Relaxed point defects in CoIr2 (Immm)

Each is one defect in a periodic cell, named by the atoms that it adds and removes. Nearby atoms may have rearranged, and its site needn't be the most stable one. Unless it was free, the lattice is the bulk crystal's, which may come from another functional.

W in place of one Co atom (Co18Ir38W, net moment 28.7 μB), relaxed in r2SCAN:
57
Lattice="-5.3606 0 7.9203 -6.7007 -5.5815 -3.9601 -1.3401 -9.3025 3.9601" pbc="T T T"
Ir -6.695 -9.307 -1.299
Ir -6.697 -5.58 -1.27
Co -8.031 -11.168 0.002
Co -8.041 -7.442 0.008
Co -5.355 -7.442 0.007
Co -5.355 -3.714 0.005
Co -2.677 -3.718 -0.006
Ir -6.691 -13.012 1.318
Ir -9.366 -9.323 1.294
Ir -6.692 -9.303 1.305
Ir -4.019 -9.298 1.299
Ir -9.373 -5.579 1.297
Ir -6.701 -5.576 1.334
Ir -4.029 -5.56 1.291
Ir -4.011 -1.863 1.312
Ir -1.344 -1.871 1.321
Ir -10.707 -7.453 2.644
Ir -2.684 -7.429 2.645
Ir -8.035 -11.155 2.66
Ir -5.343 -11.145 2.669
Ir -8.04 -7.445 2.653
Ir -5.352 -7.439 2.656
Ir -5.359 -3.718 2.662
Ir -2.686 -3.742 2.668
Co -9.382 -13.016 3.964
Co -9.369 -9.297 3.963
Co -6.701 -9.295 3.96
Co -4.025 -9.297 3.966
W -12.056 -5.578 3.961
Co -9.367 -5.582 3.958
Co -6.689 -5.584 3.964
Co -4.025 -5.582 3.96
Co -4.011 -1.862 3.959
Ir -8.034 -11.16 5.262
Ir -10.707 -11.137 5.255
Ir -10.709 -7.45 5.278
Ir -8.04 -7.441 5.268
Ir -5.352 -7.434 5.271
Ir -2.685 -7.425 5.279
Ir -8.05 -3.734 5.255
Ir -5.357 -3.723 5.264
Ir -12.048 -13.009 6.602
Ir -9.382 -13.016 6.612
Ir -9.364 -9.318 6.632
Ir -6.691 -9.303 6.589
Ir -4.019 -9.3 6.627
Ir -9.374 -5.582 6.624
Ir -6.701 -5.576 6.619
Ir -4.027 -5.556 6.629
Ir -6.702 -1.868 6.606
Co -10.717 -11.162 7.928
Co -8.039 -11.166 7.919
Co -8.038 -7.437 7.917
Co -5.352 -7.437 7.916
Co -5.362 -3.712 7.922
Ir -6.696 -9.299 9.193
Ir -6.697 -5.572 9.223

W in place of one Ir atom (Co19Ir37W, net moment 30.7 μB), relaxed in r2SCAN:
57
Lattice="-5.3606 0 7.9203 -6.7007 -5.5815 -3.9601 -1.3401 -9.3025 3.9601" pbc="T T T"
Ir -6.698 -9.301 -1.3
W -6.701 -5.582 -1.319
Co -8.04 -11.164 0.001
Co -8.055 -7.458 0.011
Co -5.348 -7.453 0.009
Co -5.352 -3.708 0.007
Co -2.692 -3.732 -0.008
Ir -6.703 -5.582 1.247
Ir -6.708 -13.038 1.315
Ir -9.38 -9.312 1.304
Ir -6.701 -9.31 1.309
Ir -4.016 -9.302 1.309
Ir -9.381 -5.583 1.304
Ir -4.025 -5.581 1.298
Ir -1.333 -1.848 1.319
Ir -8.041 -11.168 2.657
Ir -5.353 -11.167 2.659
Ir -10.719 -7.445 2.654
Ir -8.037 -7.443 2.659
Ir -5.362 -7.445 2.657
Ir -2.682 -7.435 2.656
Ir -8.04 -3.72 2.657
Ir -5.364 -3.719 2.655
Ir -2.686 -3.722 2.656
Co -4.046 -5.574 3.947
Co -9.394 -13.011 3.969
Co -9.364 -9.315 3.95
Co -6.696 -9.304 3.957
Co -4.017 -9.301 3.967
Co -9.377 -5.581 3.956
Co -6.705 -5.581 3.977
Co -4.024 -1.859 3.959
Ir -10.724 -11.151 5.266
Ir -8.045 -11.164 5.263
Ir -5.36 -11.157 5.269
Ir -2.672 -7.458 5.276
Ir -10.73 -7.427 5.274
Ir -8.042 -7.436 5.267
Ir -5.358 -7.445 5.268
Ir -8.043 -3.725 5.266
Ir -5.358 -3.714 5.265
Ir -12.059 -13.022 6.614
Ir -9.38 -9.298 6.617
Ir -6.722 -9.3 6.623
Ir -4.02 -9.305 6.616
Ir -9.383 -5.583 6.615
Ir -6.678 -5.582 6.618
Ir -4.02 -5.583 6.617
Ir -6.702 -1.865 6.615
Co -8.038 -11.168 7.916
Co -10.703 -11.149 7.914
Co -8.037 -7.438 7.919
Co -5.365 -7.444 7.921
Co -5.36 -3.715 7.924
Ir -6.701 -9.302 9.223
Ir -6.701 -5.578 9.231
Co -6.701 -9.301 11.853
